Relaxed structures from a DFT study of an adlayer of NH2 on Mo/Si-terminated tetragonal MoSi2(110)

They can include metastable forms and reference structures, such as a clean host or a free molecule. Learned potentials proposed many of the starting structures, and made any amorphous part.

A slab (H2Mo28NSi56), relaxed in rev-vdW-DF2 with the first 42 atoms held:
87
Lattice="12.0174 0 0 -6.0044 10.4182 0 0 0 22.5" pbc="T T F"
Si 10.746 0.245 6
Mo 8.155 0.744 6
Si 5.564 1.243 6
Si 3.021 1.733 6
Mo 0.43 2.232 6
Si 9.857 2.732 6
Si 7.314 3.222 6
Mo 4.723 3.721 6
Si 2.132 4.22 6
Si -0.411 4.71 6
Mo -3.002 5.209 6
Si 6.424 5.708 6
Si 3.881 6.198 6
Mo 1.29 6.697 6
Si -1.301 7.197 6
Si -3.844 7.686 6
Mo 5.583 8.186 6
Si 2.992 8.685 6
Si 0.449 9.175 6
Mo -2.142 9.674 6
Si -4.733 10.173 6
Mo 0 0 8.274
Si 9.426 0.499 8.274
Si 6.884 0.989 8.274
Mo 4.293 1.488 8.274
Si 1.702 1.988 8.274
Si -0.841 2.477 8.274
Mo 8.585 2.977 8.274
Si 5.994 3.476 8.274
Si 3.451 3.966 8.274
Mo 0.86 4.465 8.274
Si -1.731 4.964 8.274
Si 7.744 5.454 8.274
Mo 5.153 5.953 8.274
Si 2.562 6.452 8.274
Si 0.019 6.942 8.274
Mo -2.572 7.441 8.274
Si 6.854 7.941 8.274
Si 4.312 8.431 8.274
Mo 1.721 8.93 8.274
Si -0.871 9.429 8.274
Si -3.413 9.919 8.274
Mo 8.163 0.741 10.527
Mo 4.724 3.716 10.522
Mo 9.006 5.217 10.506
Mo 1.285 6.699 10.513
Mo 5.581 8.181 10.509
Mo -2.134 9.67 10.502
Si 10.75 0.249 10.581
Si 5.576 1.238 10.561
Si 3.029 1.73 10.555
Mo 0.429 2.242 10.553
Si 9.859 2.742 10.568
Si 7.311 3.22 10.569
Si 2.128 4.221 10.598
Si -0.402 4.71 10.587
Si 6.419 5.705 10.572
Si 3.878 6.196 10.56
Si -1.299 7.198 10.561
Si -3.852 7.692 10.559
Si 2.994 8.683 10.566
Si 0.454 9.176 10.568
Si -4.731 10.166 10.559
Mo 4.312 1.461 12.706
Mo 8.594 2.991 12.709
Mo 5.129 5.948 12.72
Mo -2.589 7.451 12.702
Mo 1.727 8.91 12.722
Mo -5.979 10.404 12.718
Si 6.925 0.996 12.833
Si 1.759 1.912 12.778
Mo 0.839 4.486 12.796
Si -1.79 4.999 12.754
Si 7.752 5.46 12.823
Si 2.52 6.418 12.79
Si 0.022 6.95 12.827
Si 6.817 7.911 12.818
Si 4.348 8.432 12.812
Si -0.897 9.408 12.81
Si -3.375 9.914 12.803
Si 9.399 0.487 12.867
Si 5.958 3.465 12.853
Si 3.473 3.935 12.851
Si -0.912 2.355 12.995
N -0.187 3.239 14.452
H -0.864 3.779 15.007
H 0.4 2.674 15.076

A slab (H2Mo28NSi56), relaxed in rev-vdW-DF2 with the first 42 atoms held:
87
Lattice="12.0174 0 0 -6.0044 10.4182 0 0 0 22.5" pbc="T T F"
Si 10.746 0.245 6
Mo 8.155 0.744 6
Si 5.564 1.243 6
Si 3.021 1.733 6
Mo 0.43 2.232 6
Si 9.857 2.732 6
Si 7.314 3.222 6
Mo 4.723 3.721 6
Si 2.132 4.22 6
Si -0.411 4.71 6
Mo -3.002 5.209 6
Si 6.424 5.708 6
Si 3.881 6.198 6
Mo 1.29 6.697 6
Si -1.301 7.197 6
Si -3.844 7.686 6
Mo 5.583 8.186 6
Si 2.992 8.685 6
Si 0.449 9.175 6
Mo -2.142 9.674 6
Si -4.733 10.173 6
Mo 0 0 8.274
Si 9.426 0.499 8.274
Si 6.884 0.989 8.274
Mo 4.293 1.488 8.274
Si 1.702 1.988 8.274
Si -0.841 2.477 8.274
Mo 8.585 2.977 8.274
Si 5.994 3.476 8.274
Si 3.451 3.966 8.274
Mo 0.86 4.465 8.274
Si -1.731 4.964 8.274
Si 7.744 5.454 8.274
Mo 5.153 5.953 8.274
Si 2.562 6.452 8.274
Si 0.019 6.942 8.274
Mo -2.572 7.441 8.274
Si 6.854 7.941 8.274
Si 4.312 8.431 8.274
Mo 1.721 8.93 8.274
Si -0.871 9.429 8.274
Si -3.413 9.919 8.274
Mo 8.152 0.752 10.523
Mo 0.445 2.229 10.517
Si 7.313 3.222 10.549
Mo 4.723 3.721 10.511
Mo 9.009 5.204 10.523
Mo 1.294 6.694 10.512
Mo 5.588 8.178 10.517
Mo -2.134 9.681 10.516
Si 10.758 0.253 10.554
Si 5.57 1.244 10.575
Si 3.021 1.737 10.572
Si 9.867 2.729 10.644
Si 2.131 4.218 10.572
Si -0.406 4.696 10.552
Si 6.432 5.705 10.574
Si 3.884 6.19 10.57
Si -1.296 7.203 10.559
Si -3.843 7.692 10.568
Si 2.998 8.677 10.558
Si 0.452 9.175 10.561
Si -4.732 10.174 10.57
Mo 4.308 1.503 12.723
Mo 0.836 4.469 12.717
Si -1.727 5.007 12.749
Mo 5.166 5.927 12.721
Mo -2.563 7.467 12.709
Mo 1.728 8.909 12.704
Mo 5.996 10.416 12.717
Si 9.421 0.451 12.751
Mo 8.614 2.968 12.811
Si 6.024 3.46 12.772
Si 3.47 3.965 12.819
Si 2.541 6.43 12.821
Si 0.032 6.957 12.809
Si 6.839 7.941 12.835
Si 4.331 8.4 12.814
Si -0.873 9.447 12.818
Si -3.397 9.933 12.809
Si 6.923 0.957 12.863
Si 1.662 1.994 12.86
Si 7.792 5.479 12.859
Si -0.76 2.457 13.174
N 10.077 2.687 14.592
H 9.914 1.867 15.187
H -1.783 3.511 15.182

A slab (H8Mo28N4Si56), relaxed in rev-vdW-DF2 with the first 42 atoms held:
96
Lattice="12.0174 0 0 -6.0044 10.4182 0 0 0 22.5" pbc="T T F"
Si 10.746 0.245 6
Mo 8.155 0.744 6
Si 5.564 1.243 6
Si 3.021 1.733 6
Mo 0.43 2.232 6
Si 9.857 2.732 6
Si 7.314 3.222 6
Mo 4.723 3.721 6
Si 2.132 4.22 6
Si -0.411 4.71 6
Mo -3.002 5.209 6
Si 6.424 5.708 6
Si 3.881 6.198 6
Mo 1.29 6.697 6
Si -1.301 7.197 6
Si -3.844 7.686 6
Mo 5.583 8.186 6
Si 2.992 8.685 6
Si 0.449 9.175 6
Mo -2.142 9.674 6
Si -4.733 10.173 6
Mo 0 0 8.274
Si 9.426 0.499 8.274
Si 6.884 0.989 8.274
Mo 4.293 1.488 8.274
Si 1.702 1.988 8.274
Si -0.841 2.477 8.274
Mo 8.585 2.977 8.274
Si 5.994 3.476 8.274
Si 3.451 3.966 8.274
Mo 0.86 4.465 8.274
Si -1.731 4.964 8.274
Si 7.744 5.454 8.274
Mo 5.153 5.953 8.274
Si 2.562 6.452 8.274
Si 0.019 6.942 8.274
Mo -2.572 7.441 8.274
Si 6.854 7.941 8.274
Si 4.312 8.431 8.274
Mo 1.721 8.93 8.274
Si -0.871 9.429 8.274
Si -3.413 9.919 8.274
Mo 8.159 0.738 10.521
Si 3.03 1.731 10.544
Mo 0.435 2.229 10.523
Mo 4.726 3.718 10.501
Mo -3.008 5.222 10.541
Si 3.879 6.194 10.544
Mo 1.293 6.692 10.522
Mo 5.584 8.185 10.494
Mo -2.139 9.678 10.498
Si 10.748 0.253 10.552
Si 5.586 1.243 10.565
Si 9.861 2.734 10.578
Si 7.327 3.22 10.578
Si 2.13 4.21 10.575
Si -0.39 4.714 10.572
Si 6.431 5.713 10.569
Si -1.29 7.204 10.603
Si -3.831 7.688 10.575
Si 2.989 8.676 10.574
Si 0.472 9.177 10.586
Si -4.728 10.168 10.552
Mo 4.311 1.471 12.695
Mo 8.576 2.981 12.741
Si -1.736 4.887 12.708
Mo 5.136 5.948 12.7
Si 6.796 7.926 12.74
Si -0.91 9.408 12.729
Mo 6.012 10.399 12.702
Si 9.423 0.41 12.761
Si 1.741 1.906 12.755
Si 5.948 3.469 12.756
Si 3.468 3.942 12.818
Mo 0.857 4.438 12.77
Si 2.539 6.334 12.76
Mo -2.598 7.474 12.77
Si 4.329 8.414 12.796
Mo 1.718 8.916 12.778
Si -3.411 9.931 12.801
Si -0.898 2.375 13.029
Si 6.884 0.933 13.106
Si 7.67 5.363 13.054
Si -0.015 6.859 13.108
N -0.153 3.207 14.509
N -3.596 6.261 14.493
N 7.572 1.814 14.576
N 0.689 7.755 14.57
H 7.769 6.831 15.046
H 6.926 2.386 15.131
H 0.449 2.648 15.121
H -0.819 3.752 15.069
H -3.011 5.694 15.114
H 0.037 8.325 15.12
H 8.181 1.271 15.196
H 1.307 7.225 15.192

A slab (H8Mo28N4Si56), relaxed in rev-vdW-DF2 with the first 42 atoms held:
96
Lattice="12.0174 0 0 -6.0044 10.4182 0 0 0 22.5" pbc="T T F"
Si 10.746 0.245 6
Mo 8.155 0.744 6
Si 5.564 1.243 6
Si 3.021 1.733 6
Mo 0.43 2.232 6
Si 9.857 2.732 6
Si 7.314 3.222 6
Mo 4.723 3.721 6
Si 2.132 4.22 6
Si -0.411 4.71 6
Mo -3.002 5.209 6
Si 6.424 5.708 6
Si 3.881 6.198 6
Mo 1.29 6.697 6
Si -1.301 7.197 6
Si -3.844 7.686 6
Mo 5.583 8.186 6
Si 2.992 8.685 6
Si 0.449 9.175 6
Mo -2.142 9.674 6
Si -4.733 10.173 6
Mo 0 0 8.274
Si 9.426 0.499 8.274
Si 6.884 0.989 8.274
Mo 4.293 1.488 8.274
Si 1.702 1.988 8.274
Si -0.841 2.477 8.274
Mo 8.585 2.977 8.274
Si 5.994 3.476 8.274
Si 3.451 3.966 8.274
Mo 0.86 4.465 8.274
Si -1.731 4.964 8.274
Si 7.744 5.454 8.274
Mo 5.153 5.953 8.274
Si 2.562 6.452 8.274
Si 0.019 6.942 8.274
Mo -2.572 7.441 8.274
Si 6.854 7.941 8.274
Si 4.312 8.431 8.274
Mo 1.721 8.93 8.274
Si -0.871 9.429 8.274
Si -3.413 9.919 8.274
Mo 8.155 0.747 10.49
Mo 0.44 2.228 10.505
Si 9.871 2.724 10.548
Si 7.324 3.227 10.549
Mo 4.729 3.715 10.526
Mo -2.995 5.208 10.544
Mo 1.283 6.705 10.539
Mo 5.576 8.196 10.533
Mo -2.148 9.677 10.503
Si 10.763 0.246 10.572
Si 5.565 1.237 10.553
Si 3.025 1.744 10.566
Si 2.145 4.221 10.554
Si -0.398 4.712 10.551
Si 6.43 5.707 10.573
Si 3.902 6.197 10.556
Si -1.304 7.205 10.588
Si -3.829 7.681 10.562
Si 2.992 8.692 10.592
Si 0.456 9.174 10.57
Si -4.735 10.174 10.585
Si 9.359 0.454 12.71
Mo 4.293 1.466 12.709
Mo 8.611 2.943 12.697
Mo 0.89 4.441 12.701
Mo 5.145 5.936 12.734
Si 2.589 6.388 12.693
Si 6.829 7.838 12.702
Si -0.941 9.386 12.746
Mo 11.989 0.011 12.792
Si 6.89 0.987 12.798
Si 1.68 1.949 12.812
Si -0.806 2.461 12.806
Si 6.042 3.393 12.756
Si -1.667 4.864 12.762
Mo -2.606 7.443 12.763
Mo 1.679 8.947 12.761
Si -3.412 9.91 12.819
Si 3.432 3.885 13.026
Si 7.679 5.335 13.017
Si -0.067 6.83 13.015
Si 4.232 8.319 13.064
N 4.152 4.698 14.519
N 8.454 6.172 14.478
N 0.707 7.678 14.472
N 4.974 9.225 14.507
H 7.788 6.718 15.036
H 0.045 8.229 15.032
H 4.745 4.129 15.131
H 3.491 5.244 15.083
H -2.967 5.609 15.092
H 1.299 7.112 15.086
H 5.575 8.681 15.132
H 4.317 9.796 15.053

A slab (H8Mo28N4Si56), relaxed in rev-vdW-DF2 with the first 42 atoms held:
96
Lattice="12.0174 0 0 -6.0044 10.4182 0 0 0 22.5" pbc="T T F"
Si 10.746 0.245 6
Mo 8.155 0.744 6
Si 5.564 1.243 6
Si 3.021 1.733 6
Mo 0.43 2.232 6
Si 9.857 2.732 6
Si 7.314 3.222 6
Mo 4.723 3.721 6
Si 2.132 4.22 6
Si -0.411 4.71 6
Mo -3.002 5.209 6
Si 6.424 5.708 6
Si 3.881 6.198 6
Mo 1.29 6.697 6
Si -1.301 7.197 6
Si -3.844 7.686 6
Mo 5.583 8.186 6
Si 2.992 8.685 6
Si 0.449 9.175 6
Mo -2.142 9.674 6
Si -4.733 10.173 6
Mo 0 0 8.274
Si 9.426 0.499 8.274
Si 6.884 0.989 8.274
Mo 4.293 1.488 8.274
Si 1.702 1.988 8.274
Si -0.841 2.477 8.274
Mo 8.585 2.977 8.274
Si 5.994 3.476 8.274
Si 3.451 3.966 8.274
Mo 0.86 4.465 8.274
Si -1.731 4.964 8.274
Si 7.744 5.454 8.274
Mo 5.153 5.953 8.274
Si 2.562 6.452 8.274
Si 0.019 6.942 8.274
Mo -2.572 7.441 8.274
Si 6.854 7.941 8.274
Si 4.312 8.431 8.274
Mo 1.721 8.93 8.274
Si -0.871 9.429 8.274
Si -3.413 9.919 8.274
Mo 8.155 0.744 10.511
Si 3.03 1.737 10.546
Mo 0.424 2.243 10.531
Si 7.311 3.214 10.546
Mo 4.72 3.728 10.539
Mo 9.013 5.206 10.498
Mo 1.293 6.701 10.498
Mo 5.586 8.178 10.538
Si 2.994 8.692 10.546
Mo -2.136 9.663 10.531
Si -4.742 10.169 10.546
Si 10.742 0.256 10.567
Si 5.569 1.232 10.567
Si 9.864 2.731 10.553
Si 2.133 4.225 10.575
Si -0.403 4.705 10.568
Si 6.405 5.709 10.598
Si 3.901 6.197 10.598
Si -1.308 7.202 10.568
Si -3.845 7.681 10.575
Si 0.443 9.175 10.553
Mo 0.001 0.008 12.707
Mo 4.292 1.48 12.707
Si 1.759 1.942 12.746
Mo 8.602 2.979 12.689
Mo 0.85 4.484 12.744
Si -1.748 4.968 12.746
Si 7.794 5.454 12.746
Si 2.512 6.453 12.746
Si 0.036 6.938 12.746
Mo -2.562 7.423 12.744
Mo 1.704 8.928 12.689
Si -3.47 9.965 12.746
Si 9.397 0.495 12.848
Si 6.913 0.993 12.848
Si 6.041 3.406 12.767
Si 4.265 8.501 12.767
Mo 5.153 5.953 12.857
Si -0.91 2.398 12.994
Si 3.399 3.907 12.98
Si 6.906 7.999 12.98
Si -0.801 9.508 12.994
N -0.144 3.224 14.461
N 4.086 4.684 14.505
N 6.22 7.222 14.506
N -1.567 8.682 14.461
H -0.803 3.771 15.029
H -0.908 8.135 15.029
H 0.445 2.647 15.07
H 4.68 4.119 15.12
H 3.403 5.217 15.057
H 6.902 6.688 15.058
H 5.625 7.786 15.121
H -2.157 9.259 15.07

A slab (H8Mo28N4Si56), relaxed in rev-vdW-DF2 with the first 42 atoms held:
96
Lattice="12.0174 0 0 -6.0044 10.4182 0 0 0 22.5" pbc="T T F"
Si 10.746 0.245 6
Mo 8.155 0.744 6
Si 5.564 1.243 6
Si 3.021 1.733 6
Mo 0.43 2.232 6
Si 9.857 2.732 6
Si 7.314 3.222 6
Mo 4.723 3.721 6
Si 2.132 4.22 6
Si -0.411 4.71 6
Mo -3.002 5.209 6
Si 6.424 5.708 6
Si 3.881 6.198 6
Mo 1.29 6.697 6
Si -1.301 7.197 6
Si -3.844 7.686 6
Mo 5.583 8.186 6
Si 2.992 8.685 6
Si 0.449 9.175 6
Mo -2.142 9.674 6
Si -4.733 10.173 6
Mo 0 0 8.274
Si 9.426 0.499 8.274
Si 6.884 0.989 8.274
Mo 4.293 1.488 8.274
Si 1.702 1.988 8.274
Si -0.841 2.477 8.274
Mo 8.585 2.977 8.274
Si 5.994 3.476 8.274
Si 3.451 3.966 8.274
Mo 0.86 4.465 8.274
Si -1.731 4.964 8.274
Si 7.744 5.454 8.274
Mo 5.153 5.953 8.274
Si 2.562 6.452 8.274
Si 0.019 6.942 8.274
Mo -2.572 7.441 8.274
Si 6.854 7.941 8.274
Si 4.312 8.431 8.274
Mo 1.721 8.93 8.274
Si -0.871 9.429 8.274
Si -3.413 9.919 8.274
Mo 8.153 0.742 10.497
Mo 0.425 2.24 10.502
Mo 4.734 3.709 10.525
Si 2.134 4.221 10.538
Mo -2.994 5.203 10.517
Si 3.894 6.205 10.55
Mo 1.291 6.705 10.526
Mo 5.582 8.192 10.548
Mo -2.155 9.682 10.53
Si 10.758 0.244 10.575
Si 5.545 1.244 10.588
Si 3.033 1.735 10.591
Si 9.862 2.733 10.561
Si 7.315 3.22 10.554
Si -0.415 4.724 10.564
Si 6.435 5.698 10.565
Si -1.295 7.196 10.557
Si -3.836 7.685 10.55
Si 2.997 8.688 10.579
Si 0.459 9.164 10.555
Si -4.74 10.183 10.586
Si 9.377 0.467 12.744
Si 6.904 0.967 12.741
Si 1.634 1.978 12.744
Mo 8.569 2.948 12.697
Si 3.413 4.003 12.749
Mo 0.872 4.471 12.689
Mo 5.167 5.927 12.706
Mo -2.555 7.435 12.701
Mo 1.703 8.931 12.746
Si -0.852 9.388 12.696
Mo 11.992 0.024 12.761
Mo 4.279 1.482 12.843
Si -0.834 2.502 12.831
Si -1.753 4.934 12.846
Si 7.774 5.431 12.845
Si 2.618 6.385 12.757
Si 6.916 7.85 12.759
Si 6.037 3.503 12.955
Si -0.047 6.845 13.009
Si 4.241 8.333 13.007
Si -3.483 9.838 12.993
N 3.223 0.223 14.503
N 5.361 2.742 14.492
N 0.719 7.683 14.47
N 5.015 9.167 14.47
H 0.06 8.237 15.029
H 4.348 9.713 15.03
H 2.551 0.768 15.056
H 6.038 2.209 15.051
H 4.777 3.323 15.102
H 1.307 7.111 15.085
H 5.608 8.601 15.085
H -2.19 10.076 15.119

A slab (H14Mo28N7Si56), relaxed in rev-vdW-DF2 with the first 42 atoms held:
105
Lattice="12.0174 0 0 -6.0044 10.4182 0 0 0 22.5" pbc="T T F"
Si 10.746 0.245 6
Mo 8.155 0.744 6
Si 5.564 1.243 6
Si 3.021 1.733 6
Mo 0.43 2.232 6
Si 9.857 2.732 6
Si 7.314 3.222 6
Mo 4.723 3.721 6
Si 2.132 4.22 6
Si -0.411 4.71 6
Mo -3.002 5.209 6
Si 6.424 5.708 6
Si 3.881 6.198 6
Mo 1.29 6.697 6
Si -1.301 7.197 6
Si -3.844 7.686 6
Mo 5.583 8.186 6
Si 2.992 8.685 6
Si 0.449 9.175 6
Mo -2.142 9.674 6
Si -4.733 10.173 6
Mo 0 0 8.274
Si 9.426 0.499 8.274
Si 6.884 0.989 8.274
Mo 4.293 1.488 8.274
Si 1.702 1.988 8.274
Si -0.841 2.477 8.274
Mo 8.585 2.977 8.274
Si 5.994 3.476 8.274
Si 3.451 3.966 8.274
Mo 0.86 4.465 8.274
Si -1.731 4.964 8.274
Si 7.744 5.454 8.274
Mo 5.153 5.953 8.274
Si 2.562 6.452 8.274
Si 0.019 6.942 8.274
Mo -2.572 7.441 8.274
Si 6.854 7.941 8.274
Si 4.312 8.431 8.274
Mo 1.721 8.93 8.274
Si -0.871 9.429 8.274
Si -3.413 9.919 8.274
Mo 8.158 0.743 10.5
Mo 0.433 2.231 10.5
Mo 4.726 3.719 10.5
Mo -2.999 5.207 10.5
Mo 1.294 6.696 10.5
Mo 5.586 8.184 10.501
Mo -2.139 9.672 10.501
Si 10.765 0.248 10.563
Si 5.577 1.239 10.586
Si 3.041 1.737 10.563
Si 9.869 2.727 10.586
Si 7.333 3.225 10.562
Si 2.144 4.215 10.586
Si -0.392 4.713 10.563
Si 6.437 5.704 10.586
Si 3.901 6.201 10.563
Si -1.288 7.192 10.586
Si -3.824 7.69 10.562
Si 3.005 8.68 10.586
Si 0.468 9.178 10.563
Si -4.72 10.168 10.586
Si 9.397 0.406 12.688
Mo 4.271 1.48 12.742
Si 1.672 1.894 12.688
Mo 8.563 2.968 12.742
Si 5.965 3.382 12.688
Mo 0.838 4.456 12.742
Si -1.76 4.87 12.688
Mo 5.131 5.944 12.742
Si 2.532 6.359 12.689
Mo -2.594 7.432 12.742
Si 6.825 7.848 12.688
Mo 1.699 8.921 12.742
Si -0.9 9.335 12.689
Mo 5.991 10.409 12.742
Si 6.855 0.936 13.11
Si -0.87 2.423 13.11
Si 3.423 3.913 13.11
Si 7.715 5.4 13.108
Si -0.01 6.889 13.111
Si 4.283 8.377 13.109
Si -3.442 9.865 13.109
N 3.301 0.316 14.577
N 7.594 1.806 14.577
N -0.131 3.293 14.577
N 4.163 4.782 14.578
N -3.563 6.268 14.575
N 0.731 7.759 14.577
N 5.021 9.247 14.575
H 2.666 0.895 15.136
H 6.958 2.385 15.136
H -0.767 3.872 15.136
H 3.528 5.36 15.139
H 7.817 6.845 15.135
H 0.096 8.338 15.137
H 4.384 9.825 15.134
H 8.203 1.26 15.192
H 0.478 2.746 15.191
H 4.772 4.234 15.191
H -2.956 5.718 15.189
H 1.341 7.212 15.19
H 5.629 8.7 15.19
H -2.094 10.187 15.19

A slab (H14Mo28N7Si56), relaxed in rev-vdW-DF2 with the first 42 atoms held:
105
Lattice="12.0174 0 0 -6.0044 10.4182 0 0 0 22.5" pbc="T T F"
Si 10.746 0.245 6
Mo 8.155 0.744 6
Si 5.564 1.243 6
Si 3.021 1.733 6
Mo 0.43 2.232 6
Si 9.857 2.732 6
Si 7.314 3.222 6
Mo 4.723 3.721 6
Si 2.132 4.22 6
Si -0.411 4.71 6
Mo -3.002 5.209 6
Si 6.424 5.708 6
Si 3.881 6.198 6
Mo 1.29 6.697 6
Si -1.301 7.197 6
Si -3.844 7.686 6
Mo 5.583 8.186 6
Si 2.992 8.685 6
Si 0.449 9.175 6
Mo -2.142 9.674 6
Si -4.733 10.173 6
Mo 0 0 8.274
Si 9.426 0.499 8.274
Si 6.884 0.989 8.274
Mo 4.293 1.488 8.274
Si 1.702 1.988 8.274
Si -0.841 2.477 8.274
Mo 8.585 2.977 8.274
Si 5.994 3.476 8.274
Si 3.451 3.966 8.274
Mo 0.86 4.465 8.274
Si -1.731 4.964 8.274
Si 7.744 5.454 8.274
Mo 5.153 5.953 8.274
Si 2.562 6.452 8.274
Si 0.019 6.942 8.274
Mo -2.572 7.441 8.274
Si 6.854 7.941 8.274
Si 4.312 8.431 8.274
Mo 1.721 8.93 8.274
Si -0.871 9.429 8.274
Si -3.413 9.919 8.274
Mo 8.162 0.748 10.508
Mo 0.435 2.233 10.509
Mo 4.717 3.74 10.536
Mo -2.986 5.209 10.487
Mo 1.29 6.702 10.512
Si -3.825 7.681 10.526
Mo 5.587 8.169 10.512
Mo -2.139 9.673 10.505
Si 10.769 0.247 10.56
Si 5.582 1.241 10.574
Si 3.036 1.732 10.551
Si 9.87 2.734 10.591
Si 7.339 3.229 10.557
Si 2.135 4.223 10.571
Si -0.407 4.713 10.568
Si 3.898 6.209 10.562
Si -1.287 7.196 10.563
Si 3.015 8.683 10.584
Si 0.479 9.18 10.55
Si -4.724 10.175 10.562
Si 6.436 5.694 10.652
Si 9.427 0.408 12.686
Mo 4.279 1.454 12.716
Si 1.678 1.891 12.698
Mo 8.56 2.978 12.745
Si 5.989 3.364 12.688
Mo 0.839 4.478 12.719
Si 2.563 6.396 12.676
Mo -2.58 7.438 12.697
Si 6.89 7.905 12.656
Mo 1.732 8.923 12.731
Si -0.835 9.375 12.663
Mo 6.005 10.412 12.729
Si -1.785 4.931 12.758
Mo 5.187 5.942 12.891
Si 3.333 3.799 12.997
Si 7.8 5.433 13.033
Si -0.022 6.89 13.045
Si -3.457 9.862 13.019
Si 6.838 0.913 13.086
Si -0.894 2.417 13.087
Si 4.306 8.387 13.172
N 3.311 0.23 14.512
N 7.599 1.766 14.55
N 3.999 4.692 14.459
N 0.701 7.733 14.528
N -0.15 3.275 14.553
N 6.794 5.724 14.56
N 5.085 9.286 14.605
H 3.298 5.227 14.985
H 2.666 0.788 15.082
H 6.948 2.321 15.118
H -0.786 3.857 15.11
H 4.581 4.134 15.092
H 7.04 6.545 15.12
H 1.285 7.159 15.143
H 0.064 8.312 15.087
H -2.093 10.077 15.113
H 8.201 1.199 15.154
H 0.455 2.721 15.165
H 6.674 4.913 15.177
H 5.715 8.763 15.219
H 4.465 9.874 15.17

A slab (H14Mo28N7Si56), relaxed in rev-vdW-DF2 with the first 42 atoms held:
105
Lattice="12.0174 0 0 -6.0044 10.4182 0 0 0 22.5" pbc="T T F"
Si 10.746 0.245 6
Mo 8.155 0.744 6
Si 5.564 1.243 6
Si 3.021 1.733 6
Mo 0.43 2.232 6
Si 9.857 2.732 6
Si 7.314 3.222 6
Mo 4.723 3.721 6
Si 2.132 4.22 6
Si -0.411 4.71 6
Mo -3.002 5.209 6
Si 6.424 5.708 6
Si 3.881 6.198 6
Mo 1.29 6.697 6
Si -1.301 7.197 6
Si -3.844 7.686 6
Mo 5.583 8.186 6
Si 2.992 8.685 6
Si 0.449 9.175 6
Mo -2.142 9.674 6
Si -4.733 10.173 6
Mo 0 0 8.274
Si 9.426 0.499 8.274
Si 6.884 0.989 8.274
Mo 4.293 1.488 8.274
Si 1.702 1.988 8.274
Si -0.841 2.477 8.274
Mo 8.585 2.977 8.274
Si 5.994 3.476 8.274
Si 3.451 3.966 8.274
Mo 0.86 4.465 8.274
Si -1.731 4.964 8.274
Si 7.744 5.454 8.274
Mo 5.153 5.953 8.274
Si 2.562 6.452 8.274
Si 0.019 6.942 8.274
Mo -2.572 7.441 8.274
Si 6.854 7.941 8.274
Si 4.312 8.431 8.274
Mo 1.721 8.93 8.274
Si -0.871 9.429 8.274
Si -3.413 9.919 8.274
Mo 8.16 0.751 10.532
Mo 0.416 2.234 10.518
Mo 4.716 3.712 10.497
Mo -2.997 5.229 10.509
Mo 1.298 6.694 10.505
Mo 5.585 8.178 10.499
Si 0.475 9.173 10.547
Mo -2.109 9.672 10.46
Si 10.781 0.24 10.567
Si 5.577 1.242 10.57
Si 3.028 1.71 10.563
Si 9.867 2.74 10.604
Si 7.334 3.22 10.554
Si 2.129 4.213 10.585
Si -0.403 4.72 10.585
Si 6.429 5.693 10.563
Si 3.894 6.196 10.563
Si -1.276 7.204 10.567
Si -3.819 7.723 10.566
Si 3.016 8.681 10.579
Si -4.704 10.167 10.643
Si -0.887 9.383 12.645
Si 9.457 0.404 12.691
Mo 4.266 1.479 12.736
Si 1.687 1.87 12.685
Si 5.949 3.351 12.663
Mo 5.132 5.901 12.747
Si 2.521 6.372 12.698
Si 6.772 7.793 12.674
Mo 1.722 8.926 12.719
Mo 8.549 2.99 12.759
Mo 0.824 4.476 12.754
Si -1.806 4.956 12.77
Si 7.751 5.446 12.823
Mo -2.608 7.474 12.761
Mo -5.983 10.38 12.817
Si 3.384 3.897 13.042
Si 6.814 0.88 13.065
Si -0.894 2.426 13.119
Si -0.013 6.931 13.099
Si 4.239 8.301 13.151
Si -3.698 9.632 13.748
N 7.593 1.764 14.508
N 4.127 4.726 14.534
N 3.438 0.438 14.607
N -0.144 3.296 14.58
N 0.713 7.789 14.576
N 4.944 9.198 14.599
N -3.308 8.175 14.857
H 8.197 1.211 15.123
H 6.958 2.349 15.062
H -0.783 3.867 15.144
H 4.742 4.171 15.134
H 3.489 5.295 15.102
H 0.098 8.392 15.133
H 4.293 9.781 15.136
H 4.161 0.022 15.205
H 2.878 1.077 15.186
H 0.462 2.741 15.19
H 1.314 7.234 15.191
H -4.07 7.573 15.188
H 5.555 8.671 15.228
H -2.622 8.286 15.607
